Relaxed point defects in CdZn4Te5 (P3m1)

Each is one defect in a periodic cell, named by the atoms that it adds and removes. Nearby atoms may have rearranged, and its site needn't be the most stable one. Unless it was free, the lattice is the bulk crystal's, which may come from another functional.

Se in place of one Te atom (Cd18SeTe89Zn72), relaxed in r2SCAN+rVV10:
180
Lattice="13.02 0 0 6.51 11.2757 0 0 0 35.9829" pbc="T T T"
Cd 4.357 0.036 -0.001
Cd 8.695 0.034 0
Cd 13.033 0.054 0.045
Cd 6.525 3.79 0.004
Cd 10.879 3.784 0.046
Cd 15.187 3.784 0.044
Cd 8.699 7.556 0.002
Cd 13.038 7.555 -0.002
Cd 17.373 7.553 0.005
Te 12.997 0.01 2.85
Te 6.488 3.739 2.809
Te 15.152 3.736 2.849
Te 8.657 7.502 2.808
Te 12.996 7.501 2.8
Te 17.334 7.504 2.81
Te 10.823 11.261 2.802
Te 15.168 11.26 2.802
Te 10.849 3.733 2.85
Zn 12.992 10.004 3.646
Zn 4.314 2.483 3.67
Zn 8.655 2.483 3.668
Zn 6.481 6.243 3.657
Zn 10.823 6.248 3.667
Zn 15.16 6.25 3.668
Zn 8.653 10.002 3.667
Zn 17.331 10.004 3.669
Zn 13 2.489 3.816
Te 4.332 2.535 6.302
Te 8.719 2.533 6.3
Se 13.034 2.532 6.28
Te 6.526 6.289 6.286
Te 10.875 6.279 6.301
Te 15.197 6.268 6.3
Te 8.687 10.065 6.299
Te 13.04 10.051 6.276
Te 17.387 10.061 6.302
Cd 13.039 0.151 7.392
Cd 10.977 3.73 7.395
Cd 15.095 3.723 7.398
Cd 4.371 0.026 7.463
Cd 8.694 0.027 7.466
Cd 6.529 3.785 7.458
Cd 4.357 7.542 7.461
Cd 8.698 7.547 7.46
Cd 13.043 7.56 7.463
Te 13.015 0.004 10.213
Te 10.866 3.73 10.218
Te 15.173 3.732 10.219
Te 6.508 3.741 10.257
Te 4.341 7.498 10.26
Te 8.679 7.5 10.26
Te 13.022 7.501 10.263
Te 10.853 11.258 10.263
Te 15.187 11.258 10.266
Zn 4.327 2.49 11.108
Zn 8.686 2.49 11.111
Zn 13.02 2.484 11.136
Zn 6.51 6.241 11.124
Zn 10.85 6.232 11.11
Zn 15.188 6.233 11.111
Zn 8.666 10.012 11.105
Zn 13.021 10 11.134
Zn 17.366 10.007 11.111
Te 4.359 2.523 13.754
Te 8.706 2.523 13.756
Te 13.043 2.521 13.772
Te 6.534 6.281 13.765
Te 10.876 6.276 13.755
Te 15.212 6.275 13.756
Te 8.7 10.041 13.751
Te 13.044 10.04 13.769
Te 17.387 10.04 13.756
Zn 0.026 0.017 14.637
Zn 4.362 0.02 14.631
Zn 8.709 0.021 14.632
Zn 2.195 3.775 14.637
Zn 6.535 3.775 14.63
Zn 10.875 3.777 14.637
Zn 4.364 7.535 14.63
Zn 8.708 7.537 14.629
Zn 13.046 7.532 14.632
Te 2.172 3.749 17.277
Te 6.512 3.749 17.271
Te 10.852 3.749 17.277
Te 4.342 7.508 17.272
Te 8.682 7.508 17.271
Te 13.022 7.506 17.274
Te 6.512 11.266 17.278
Te 10.851 11.268 17.273
Te 15.194 11.268 17.274
Zn 4.341 2.493 18.149
Zn 8.68 2.493 18.149
Zn 6.511 6.251 18.147
Zn 10.85 6.251 18.149
Zn 15.192 6.251 18.149
Zn 8.681 10.009 18.149
Zn 13.021 10.009 18.146
Zn 17.36 10.009 18.149
Zn 13.02 2.492 18.151
Te 4.339 2.503 20.79
Te 8.679 2.503 20.791
Te 13.019 2.504 20.792
Te 6.509 6.262 20.789
Te 10.849 6.263 20.791
Te 15.189 6.262 20.791
Te 8.679 10.021 20.791
Te 13.019 10.021 20.788
Te 17.358 10.021 20.791
Zn 2.169 3.757 21.665
Zn 6.509 3.757 21.665
Zn 10.849 3.758 21.665
Zn 4.339 7.516 21.664
Zn 8.679 7.516 21.665
Zn 13.019 7.516 21.664
Zn 6.509 11.274 21.665
Zn 10.85 11.274 21.665
Zn 15.188 11.274 21.665
Te 2.167 3.74 24.305
Te 6.506 3.741 24.305
Te 10.846 3.741 24.305
Te 4.337 7.499 24.305
Te 8.675 7.498 24.305
Te 13.017 7.5 24.305
Te 6.506 11.257 24.305
Te 10.847 11.257 24.305
Te 15.186 11.257 24.305
Zn 4.337 2.485 25.176
Zn 8.676 2.485 25.176
Zn 13.016 2.485 25.174
Zn 6.506 6.243 25.178
Zn 10.847 6.244 25.176
Zn 15.187 6.244 25.176
Zn 8.677 10.002 25.176
Zn 13.017 10.002 25.179
Zn 17.356 10.002 25.176
Te 4.338 2.505 27.816
Te 8.677 2.505 27.815
Te 13.017 2.504 27.813
Te 6.508 6.264 27.819
Te 10.848 6.265 27.815
Te 15.188 6.264 27.815
Te 8.679 10.021 27.815
Te 13.018 10.022 27.82
Te 17.358 10.021 27.815
Zn 4.338 0 28.691
Zn 8.68 0.001 28.691
Zn 13.019 0 28.687
Zn 6.508 3.758 28.691
Zn 10.849 3.759 28.687
Zn 15.188 3.759 28.687
Zn 8.679 7.518 28.692
Zn 13.019 7.516 28.691
Zn 17.358 7.517 28.692
Te 6.49 3.75 31.332
Te 10.83 3.751 31.326
Te 15.169 3.751 31.326
Te 8.662 7.512 31.333
Te 12.999 7.507 31.331
Te 17.339 7.511 31.332
Te 10.827 11.27 31.331
Te 15.173 11.27 31.331
Te 19.51 11.27 31.326
Zn 4.314 2.499 32.194
Zn 8.66 2.499 32.193
Zn 12.997 2.497 32.187
Zn 6.487 6.256 32.188
Zn 10.827 6.251 32.195
Zn 15.167 6.252 32.193
Zn 8.653 10.017 32.194
Zn 12.997 10.014 32.181
Zn 17.341 10.016 32.193
Te 4.338 2.547 34.826
Te 8.703 2.544 34.826
Te 13.031 2.537 34.818
Te 6.523 6.295 34.818
Te 10.864 6.281 34.827
Te 15.205 6.28 34.826
Te 8.678 10.065 34.826
Te 13.033 10.055 34.808
Te 17.384 10.059 34.825
